Relaxed structures from a DFT study of the intrinsic stacking fault on (111) in a random fcc Au0.5Pd0.5 alloy

They can include metastable forms and reference structures, such as a clean host or a free molecule. Learned potentials proposed many of the starting structures, and made any amorphous part.

The alloy (36 Au and 36 Pd atoms), relaxed in r2SCAN:
72
Lattice="8.5198 -4.9189 0 0 9.8379 0 -1.42 0.8198 13.9666" pbc="T T T"
Pd 1.444 4.099 1.141
Au 0.006 6.514 1.116
Pd 4.245 -0.826 1.176
Pd 7.103 -0.823 1.17
Pd 5.684 1.64 1.165
Au 0.024 1.654 1.175
Au 2.849 1.651 1.182
Pd 4.241 4.128 1.159
Au 7.077 4.101 1.161
Pd 2.824 6.538 1.153
Au 5.63 6.576 1.204
Au 1.424 8.979 1.192
Au 7.09 -2.502 3.529
Pd 0.007 0.005 3.517
Pd 2.814 -0.007 3.495
Au 5.654 -0.035 3.473
Pd 1.425 2.446 3.517
Au 4.245 2.477 3.477
Au 7.112 2.465 3.492
Au 0.018 4.893 3.479
Au 2.863 4.943 3.483
Pd 5.677 4.928 3.516
Pd 1.423 7.376 3.489
Pd 4.238 7.382 3.497
Pd 5.69 -1.663 5.824
Au 2.854 -1.645 5.781
Pd 1.405 0.82 5.795
Au 4.254 0.816 5.79
Pd 7.107 0.798 5.814
Au -0.003 3.242 5.842
Pd 2.835 3.298 5.809
Au 5.669 3.325 5.818
Au 1.431 5.747 5.836
Pd 7.096 5.737 5.841
Pd 4.279 5.772 5.818
Au -0.016 8.215 5.823
Pd 5.699 -3.284 8.114
Au 4.3 -0.871 8.128
Pd 7.117 -0.829 8.132
Pd -0.025 1.619 8.128
Au 2.813 1.648 8.095
Au 5.735 1.645 8.116
Au 4.262 4.171 8.139
Au 1.381 9.001 8.149
Au 1.396 4.133 8.162
Pd 7.095 4.126 8.154
Pd 0.005 6.557 8.15
Pd 2.845 6.576 8.154
Au 7.096 -2.493 10.431
Pd 5.694 4.933 10.446
Pd 4.263 7.351 10.436
Au 2.836 -0.034 10.456
Au 5.722 -0.003 10.459
Au 1.39 2.476 10.458
Au 4.273 2.51 10.464
Au 7.153 2.488 10.474
Pd 0.012 4.937 10.474
Pd 2.823 4.957 10.456
Pd 1.427 7.349 10.456
Pd -0.009 9.828 10.458
Au 4.266 5.72 12.745
Au 5.701 -1.645 12.794
Au 1.375 0.813 12.794
Au 4.285 0.837 12.844
Pd 7.133 0.814 12.786
Pd -0.011 3.305 12.783
Au 2.833 3.315 12.812
Pd 5.709 3.285 12.778
Pd 1.388 5.736 12.784
Pd 7.101 5.724 12.777
Pd -0.004 8.187 12.778
Au 2.797 8.162 12.79

The alloy (36 Au and 36 Pd atoms), relaxed in r2SCAN:
72
Lattice="8.5198 -4.9189 0 0 9.8379 0 0 -1.6396 13.9676" pbc="T T T"
Au 7.059 -4.111 1.148
Pd 5.669 -1.65 1.15
Pd 8.508 -1.624 1.134
Pd 7.107 0.819 1.135
Au 1.398 0.855 1.126
Au 8.499 3.244 1.125
Pd 2.838 3.296 1.13
Au 1.439 5.703 1.119
Au 2.85 -1.668 1.188
Au 4.262 0.836 1.164
Pd 5.689 3.268 1.153
Pd 4.258 5.705 1.161
Au 8.51 -4.975 3.525
Pd 4.24 -2.48 3.479
Au 7.085 -2.485 3.49
Pd 2.839 -0.014 3.511
Au 5.658 -0.004 3.469
Au 1.435 2.475 3.474
Au 4.285 2.502 3.499
Pd 7.095 2.464 3.487
Au 0.005 4.939 3.468
Pd 2.856 4.939 3.471
Pd 5.672 4.91 3.489
Pd 1.425 7.38 3.507
Pd 7.114 -4.119 5.833
Pd 2.825 -1.638 5.799
Au 5.669 -1.643 5.802
Au 1.418 0.79 5.842
Pd 4.253 0.84 5.818
Au 7.087 0.868 5.816
Pd 0.008 3.265 5.827
Au 2.85 3.297 5.845
Pd 5.707 3.313 5.827
Pd 8.514 3.278 5.844
Au 4.28 5.734 5.788
Au 1.403 5.757 5.822
Au 5.723 -3.331 8.138
Pd 1.394 -0.84 8.129
Au 4.23 -0.81 8.102
Au 7.154 -0.813 8.123
Pd 0.018 1.633 8.136
Au 5.681 1.71 8.144
Pd 7.119 4.093 8.125
Au 2.8 6.543 8.149
Au 2.814 1.677 8.169
Pd 8.512 1.667 8.155
Pd 1.426 4.101 8.161
Pd 4.267 4.117 8.162
Au 8.516 -4.951 10.434
Pd 5.685 4.889 10.449
Au 4.253 -2.498 10.46
Au 7.145 -2.467 10.465
Au 2.806 0.019 10.459
Au 5.69 0.05 10.469
Pd 1.431 2.482 10.484
Pd 4.247 2.498 10.462
Pd 7.113 2.469 10.456
Au 0.05 4.948 10.48
Pd 2.848 4.893 10.464
Pd 1.407 7.365 10.456
Au 7.135 -4.104 12.798
Au 2.785 -1.654 12.769
Au 5.717 -1.629 12.814
Pd 7.118 0.821 12.781
Pd 1.406 0.853 12.777
Au 4.236 0.855 12.801
Au 5.684 3.248 12.757
Pd 0.024 3.29 12.787
Pd 2.82 3.274 12.763
Pd 8.513 3.261 12.759
Pd 1.416 5.726 12.769
Au 4.244 5.687 12.789

The alloy (36 Au and 36 Pd atoms), relaxed in r2SCAN:
72
Lattice="8.5198 -4.9189 0 0 9.8379 0 1.42 0.8198 13.9654" pbc="T T T"
Pd 5.67 -1.65 1.147
Pd 8.516 -1.627 1.127
Pd 7.114 0.822 1.125
Au 1.406 0.867 1.144
Pd 2.839 3.282 1.125
Pd 5.686 3.27 1.134
Au 8.497 3.284 1.112
Au 1.436 5.703 1.095
Pd 4.257 5.712 1.129
Au 4.273 0.823 1.182
Au 7.059 5.746 1.162
Au 2.852 8.171 1.177
Au 7.079 -0.846 3.419
Au 4.274 4.11 3.43
Au 8.515 -3.31 3.521
Pd 4.249 -0.828 3.483
Pd 2.838 1.626 3.491
Au 5.667 1.651 3.486
Au 8.555 1.665 3.457
Au 1.43 4.083 3.471
Pd 7.09 4.113 3.477
Pd 2.854 6.557 3.469
Pd 5.659 6.554 3.463
Pd 1.432 9.032 3.462
Au 5.683 -1.653 5.796
Pd 8.537 -1.653 5.827
Pd 1.415 0.829 5.84
Pd 4.237 0.807 5.81
Au 7.112 0.817 5.805
Au 2.833 3.236 5.83
Pd 5.682 3.296 5.811
Au 8.508 3.335 5.791
Pd 1.434 5.721 5.821
Au 4.262 5.741 5.815
Pd 7.099 5.762 5.823
Au 2.803 8.204 5.795
Pd 8.537 -3.285 8.131
Au 7.137 -0.874 8.144
Pd 2.813 1.623 8.139
Au 5.649 1.647 8.113
Au 8.577 1.65 8.128
Pd 1.437 4.091 8.143
Au 7.104 4.167 8.146
Au 4.213 -0.84 8.157
Au 4.235 4.136 8.168
Pd 2.845 6.559 8.16
Pd 5.683 6.57 8.167
Pd 1.416 9.045 8.157
Au 1.416 2.427 10.444
Pd 7.104 -2.491 10.451
Pd 2.826 -0.011 10.466
Au 5.67 -0.039 10.469
Au 8.562 -0.008 10.467
Au 4.226 2.481 10.465
Au 7.111 2.509 10.474
Pd 2.849 4.942 10.483
Pd 8.533 4.929 10.458
Pd 5.668 4.955 10.467
Au 1.47 7.409 10.484
Pd 4.265 7.351 10.466
Au 5.665 -1.689 12.79
Au 8.552 -1.643 12.802
Pd 1.415 0.807 12.769
Au 4.206 0.814 12.783
Au 7.135 0.832 12.821
Pd 2.83 3.314 12.786
Au 5.659 3.311 12.807
Pd 8.541 3.281 12.785
Pd 1.443 5.746 12.785
Pd 4.24 5.731 12.759
Au 7.11 5.708 12.76
Pd 2.838 8.188 12.775

The alloy (36 Au and 36 Pd atoms), relaxed in r2SCAN:
72
Lattice="8.5198 -4.9189 0 0 9.8379 0 -1.42 0.8198 13.9653" pbc="T T T"
Pd 7.114 0.816 1.134
Au 1.407 0.864 1.148
Pd -0.012 3.293 1.132
Pd 2.844 3.282 1.13
Pd 5.686 3.27 1.141
Au 1.433 5.703 1.091
Pd 4.255 5.711 1.138
Au -0.02 8.202 1.121
Pd 5.668 -1.654 1.162
Au 4.27 0.82 1.184
Au 7.055 5.741 1.164
Au 2.847 8.172 1.181
Au 7.072 -0.853 3.443
Au 1.43 4.079 3.437
Au 4.287 4.11 3.44
Pd 2.853 6.554 3.449
Pd 1.432 -0.81 3.473
Pd 4.241 -0.833 3.475
Au -0.024 1.603 3.488
Pd 2.842 1.625 3.481
Au 5.674 1.648 3.461
Pd 7.103 4.103 3.474
Au 0.019 6.572 3.451
Pd 5.662 6.551 3.464
Pd 7.1 -2.475 5.819
Pd 2.835 -0.006 5.767
Au 5.683 -0.01 5.794
Au 1.402 2.432 5.797
Pd 4.261 2.474 5.787
Au 7.11 2.508 5.812
Pd -0.017 4.92 5.791
Au 2.85 4.917 5.791
Pd 5.715 4.936 5.789
Au 1.433 7.388 5.796
Au 4.287 7.356 5.775
Pd -0.001 9.838 5.802
Pd 5.704 -3.275 8.129
Au 4.266 -0.864 8.138
Pd 7.116 -0.831 8.127
Pd -0.032 1.636 8.126
Au 2.838 1.638 8.105
Au 5.716 1.657 8.131
Pd 7.096 4.136 8.147
Au 4.289 4.164 8.138
Au 1.364 9.007 8.14
Au 1.381 4.146 8.151
Pd 0.001 6.558 8.153
Pd 2.836 6.574 8.167
Au 7.096 -2.487 10.449
Au 2.824 -0.038 10.479
Au 5.72 -0.009 10.471
Au 1.389 2.484 10.462
Au 4.27 2.512 10.488
Au 7.149 2.492 10.488
Pd 0.01 4.941 10.485
Pd 5.694 4.932 10.466
Pd 2.829 4.955 10.469
Pd 4.262 7.349 10.46
Pd 1.423 7.353 10.471
Pd -0.015 9.833 10.469
Au 5.709 -1.643 12.809
Au 1.364 0.816 12.787
Au 4.295 0.829 12.831
Pd 7.122 0.826 12.785
Pd -0.013 3.312 12.793
Au 2.818 3.31 12.812
Pd 5.702 3.281 12.796
Pd 1.401 5.73 12.763
Au 4.267 5.708 12.765
Pd 7.092 5.727 12.774
Au 2.822 8.15 12.798
Pd -0.003 8.19 12.777

The alloy (36 Au and 36 Pd atoms), relaxed in r2SCAN:
72
Lattice="8.5198 -4.9189 0 0 9.8379 0 0 -1.6396 13.964" pbc="T T T"
Pd 8.512 -1.627 1.143
Pd 7.113 0.815 1.135
Pd 2.846 3.283 1.141
Pd 5.685 3.274 1.144
Au 8.498 3.281 1.128
Au 1.434 5.702 1.101
Pd 4.255 5.714 1.141
Au 7.056 -4.094 1.173
Au 2.845 -1.665 1.19
Pd 5.67 -1.65 1.165
Au 4.27 0.822 1.181
Au 1.408 0.861 1.155
Au 7.074 -0.849 3.445
Au 4.286 4.116 3.449
Pd 5.66 -3.28 3.465
Au 8.505 -3.314 3.498
Pd 1.425 -0.809 3.484
Pd 4.236 -0.827 3.473
Pd 2.843 1.627 3.489
Au 5.669 1.655 3.457
Au 1.434 4.077 3.452
Pd 7.101 4.11 3.479
Au 0.015 6.568 3.454
Pd 2.848 6.553 3.457
Au 4.274 -2.467 5.749
Pd 8.516 -4.915 5.808
Pd 7.106 -2.479 5.789
Pd 2.824 0.007 5.765
Au 5.672 0.002 5.771
Au 1.415 2.43 5.814
Pd 4.253 2.483 5.787
Au 7.09 2.509 5.79
Pd 0.003 4.904 5.783
Au 2.85 4.923 5.805
Pd 5.701 4.947 5.782
Au 1.406 7.397 5.784
Pd 7.117 -4.109 8.083
Au 5.714 -1.676 8.099
Au 2.804 -1.644 8.113
Pd 1.38 0.828 8.113
Au 4.226 0.846 8.09
Au 7.162 0.834 8.114
Pd 0.009 3.278 8.113
Au 5.688 3.325 8.142
Pd 1.433 5.743 8.126
Pd 4.27 5.732 8.119
Pd 0.002 8.213 8.132
Au 2.808 3.301 8.171
Au 7.145 -2.479 10.442
Au 0 -0.036 10.446
Au 4.244 -2.5 10.452
Au 2.812 0.034 10.458
Au 5.691 0.046 10.473
Pd 1.434 2.464 10.482
Pd 4.257 2.498 10.47
Pd 7.112 2.462 10.468
Au 0.052 4.923 10.483
Pd 2.844 4.912 10.47
Pd 5.685 4.918 10.453
Pd 1.402 7.357 10.461
Au 7.132 -4.101 12.814
Au 2.784 -1.648 12.784
Au 5.716 -1.634 12.824
Au 4.24 0.85 12.813
Pd 7.121 0.817 12.8
Pd 1.41 0.85 12.806
Pd 0.022 3.279 12.791
Pd 2.819 3.269 12.77
Au 5.69 3.253 12.771
Pd 8.513 3.265 12.783
Pd 1.415 5.728 12.786
Au 4.241 5.694 12.802

The alloy (36 Au and 36 Pd atoms), relaxed in r2SCAN:
72
Lattice="8.5198 -4.9189 0 0 9.8379 0 1.42 0.8198 13.9681" pbc="T T T"
Pd 8.519 -1.626 1.142
Pd 7.118 0.817 1.139
Pd 2.855 3.284 1.138
Pd 5.686 3.276 1.148
Au 8.495 3.282 1.131
Au 1.437 5.703 1.105
Pd 5.673 -1.648 1.167
Au 4.276 0.826 1.18
Au 1.409 0.866 1.162
Pd 4.257 5.718 1.157
Au 7.057 5.75 1.176
Au 2.843 8.172 1.197
Au 7.078 -0.849 3.446
Au 8.506 -3.314 3.503
Pd 4.238 -0.827 3.476
Pd 2.846 1.625 3.49
Au 5.67 1.655 3.457
Au 8.535 1.65 3.46
Au 1.437 4.075 3.452
Au 4.285 4.118 3.456
Pd 7.098 4.113 3.484
Pd 2.847 6.555 3.469
Pd 5.66 6.562 3.472
Pd 1.425 9.027 3.487
Pd 7.106 -2.481 5.796
Pd 2.823 0.003 5.769
Au 5.674 -0.004 5.77
Pd 8.528 -0.019 5.787
Au 1.416 2.425 5.815
Pd 4.254 2.477 5.786
Au 7.091 2.507 5.791
Au 2.851 4.925 5.811
Pd 8.514 4.92 5.811
Pd 5.699 4.952 5.79
Au 1.405 7.398 5.795
Au 4.272 7.373 5.761
Au 5.711 -1.696 8.108
Pd 8.532 -1.647 8.097
Pd 1.394 0.802 8.102
Au 4.224 0.824 8.073
Au 7.154 0.824 8.089
Au 2.814 3.31 8.144
Pd 8.515 3.311 8.125
Au 5.679 3.351 8.111
Pd 1.426 5.739 8.123
Pd 7.114 5.734 8.086
Pd 4.26 5.75 8.13
Au 2.795 8.182 8.129
Au 8.506 -3.308 10.398
Au 7.12 -0.838 10.437
Au 5.683 1.673 10.432
Au 8.587 1.679 10.447
Pd 7.114 4.106 10.432
Pd 5.67 6.509 10.433
Au 4.232 -0.872 10.456
Au 2.8 1.664 10.465
Pd 1.43 4.124 10.455
Pd 4.25 4.128 10.455
Pd 2.858 6.527 10.455
Pd 1.417 9.016 10.463
Au 5.666 -1.681 12.813
Au 8.588 -1.632 12.802
Pd 1.407 0.804 12.787
Au 4.218 0.812 12.8
Au 7.149 0.83 12.823
Pd 2.85 3.315 12.793
Au 5.664 3.313 12.782
Pd 8.53 3.282 12.784
Pd 1.451 5.747 12.777
Pd 4.239 5.734 12.763
Au 7.096 5.716 12.781
Pd 2.805 8.175 12.775
